Relaxed structures from a DFT study of Te on Ir's site at the coherent twin boundary on (111) in Ir (Fm-3m)

They can include metastable forms and reference structures, such as a clean host or a free molecule. Learned potentials proposed many of the starting structures, and made any amorphous part.

A guest at one site (Ir191Te), relaxed in r2SCAN:
192
Lattice="8.1569 -4.7094 0 0 9.4187 0 0 0 35.5277" pbc="T T T"
Ir 4.078 -2.355 -0.003
Ir 6.779 -2.323 -0.003
Te 0 0 -0.003
Ir 2.756 0 -0.003
Ir 5.438 0 -0.003
Ir 6.779 2.323 -0.003
Ir 1.378 2.386 -0.003
Ir 4.078 2.355 -0.003
Ir 0 4.709 -0.003
Ir 2.719 4.709 -0.003
Ir 5.401 4.709 -0.003
Ir 1.378 7.032 -0.003
Ir 5.442 -3.142 2.222
Ir 4.084 -0.787 2.227
Ir 6.796 -0.779 2.227
Ir 2.715 1.567 2.222
Ir 5.433 1.566 2.227
Ir 1.361 3.93 2.227
Ir 4.073 3.922 2.227
Ir 0 6.284 2.222
Ir 2.724 6.275 2.227
Ir 1.383 -0.798 2.265
Ir 0 1.597 2.265
Ir 6.774 3.911 2.265
Ir 5.442 -1.57 4.449
Ir 4.076 0.781 4.449
Ir 6.796 0.789 4.449
Ir 2.715 3.139 4.449
Ir 1.361 5.498 4.449
Ir 4.081 5.491 4.449
Ir 6.796 -3.924 4.458
Ir 2.73 -1.576 4.47
Ir 1.361 0.786 4.458
Ir 5.427 3.133 4.47
Ir 0 3.152 4.47
Ir 0 7.847 4.458
Ir 4.078 -2.354 6.655
Ir 6.796 -2.355 6.664
Ir 0 0 6.66
Ir 2.719 0.001 6.664
Ir 5.438 0 6.661
Ir 1.361 2.354 6.664
Ir 4.079 2.355 6.655
Ir 6.798 2.354 6.664
Ir 0 4.708 6.655
Ir 2.719 4.709 6.661
Ir 5.438 4.711 6.664
Ir 1.358 7.063 6.664
Ir 5.438 -3.14 8.886
Ir 1.359 -0.785 8.888
Ir 4.079 -0.786 8.89
Ir 6.798 -0.784 8.89
Ir 0 1.57 8.888
Ir 2.719 1.57 8.886
Ir 5.436 1.57 8.89
Ir 1.358 3.926 8.89
Ir 4.078 3.923 8.89
Ir 6.797 3.924 8.888
Ir 0 6.279 8.886
Ir 2.72 6.28 8.89
Ir 4.079 -2.355 11.114
Ir 6.798 -2.354 11.116
Ir 0 0 11.115
Ir 2.719 -0.001 11.116
Ir 5.438 0 11.114
Ir 1.359 2.355 11.116
Ir 4.078 2.354 11.114
Ir 6.797 2.355 11.116
Ir 0 4.71 11.114
Ir 2.719 4.709 11.114
Ir 5.438 4.709 11.116
Ir 1.36 7.064 11.116
Ir 6.797 -3.924 13.321
Ir 2.719 -1.57 13.322
Ir 5.437 -1.57 13.321
Ir 1.359 0.785 13.321
Ir 4.079 0.785 13.321
Ir 6.797 0.784 13.321
Ir 0 3.14 13.322
Ir 2.72 3.14 13.321
Ir 5.437 3.139 13.322
Ir 1.359 5.494 13.321
Ir 4.078 5.495 13.321
Ir 0 7.849 13.321
Ir 5.438 -3.14 15.542
Ir 1.359 -0.785 15.542
Ir 4.078 -0.785 15.543
Ir 6.798 -0.785 15.543
Ir 0 1.57 15.542
Ir 2.719 1.57 15.542
Ir 5.438 1.57 15.543
Ir 1.359 3.925 15.543
Ir 4.079 3.924 15.543
Ir 6.797 3.924 15.542
Ir 0 6.28 15.542
Ir 2.719 6.28 15.543
Ir 4.078 -2.355 17.76
Ir 6.797 -2.354 17.76
Ir 0 0 17.76
Ir 2.719 0 17.76
Ir 5.438 0 17.76
Ir 1.36 2.355 17.76
Ir 4.078 2.355 17.76
Ir 6.797 2.354 17.76
Ir 0 4.709 17.76
Ir 2.719 4.709 17.76
Ir 5.438 4.709 17.76
Ir 1.36 7.064 17.76
Ir 6.797 -3.924 19.978
Ir 2.719 -1.57 19.978
Ir 5.438 -1.57 19.978
Ir 1.359 0.785 19.978
Ir 4.078 0.785 19.978
Ir 6.798 0.785 19.978
Ir 0 3.139 19.978
Ir 2.719 3.139 19.978
Ir 5.438 3.14 19.978
Ir 1.359 5.494 19.978
Ir 4.079 5.495 19.978
Ir 0 7.849 19.978
Ir 5.437 -3.139 22.198
Ir 1.359 -0.785 22.199
Ir 4.079 -0.785 22.2
Ir 6.797 -0.784 22.2
Ir 0 1.57 22.199
Ir 2.719 1.57 22.198
Ir 5.437 1.57 22.2
Ir 1.359 3.925 22.2
Ir 4.078 3.924 22.2
Ir 6.797 3.924 22.199
Ir 0 6.279 22.198
Ir 2.72 6.279 22.2
Ir 4.078 -2.354 24.406
Ir 6.797 -2.355 24.405
Ir 0 0 24.406
Ir 2.719 0.001 24.405
Ir 5.438 0 24.406
Ir 1.36 2.354 24.405
Ir 4.079 2.355 24.406
Ir 6.798 2.354 24.405
Ir 0 4.709 24.406
Ir 2.719 4.709 24.406
Ir 5.438 4.71 24.405
Ir 1.359 7.064 24.405
Ir 6.797 -3.924 26.633
Ir 2.719 -1.57 26.635
Ir 5.436 -1.57 26.631
Ir 1.359 0.785 26.633
Ir 4.079 0.786 26.631
Ir 6.798 0.784 26.631
Ir 0 3.14 26.635
Ir 2.72 3.139 26.631
Ir 5.438 3.14 26.635
Ir 1.358 5.493 26.631
Ir 4.078 5.496 26.631
Ir 0 7.849 26.633
Ir 4.079 -2.355 28.865
Ir 6.798 -2.354 28.856
Ir 0 0 28.86
Ir 2.719 -0.001 28.856
Ir 5.438 0 28.86
Ir 1.358 2.355 28.856
Ir 4.078 2.354 28.865
Ir 6.796 2.355 28.856
Ir 0 4.71 28.865
Ir 2.719 4.709 28.86
Ir 5.438 4.708 28.856
Ir 1.361 7.065 28.856
Ir 5.427 -3.133 31.051
Ir 1.361 -0.786 31.063
Ir 4.076 -0.781 31.072
Ir 6.796 -0.789 31.072
Ir 0 1.571 31.063
Ir 2.73 1.576 31.051
Ir 5.442 1.57 31.072
Ir 1.361 3.921 31.072
Ir 4.081 3.928 31.072
Ir 6.796 3.924 31.063
Ir 0 6.266 31.051
Ir 2.715 6.279 31.072
Ir 6.774 -3.911 33.256
Ir 2.715 -1.567 33.299
Ir 5.433 -1.566 33.293
Ir 1.383 0.798 33.256
Ir 4.084 0.787 33.293
Ir 6.796 0.779 33.293
Ir 0 3.135 33.299
Ir 2.724 3.143 33.293
Ir 5.442 3.142 33.299
Ir 1.361 5.488 33.293
Ir 4.073 5.496 33.293
Ir 0 7.822 33.256
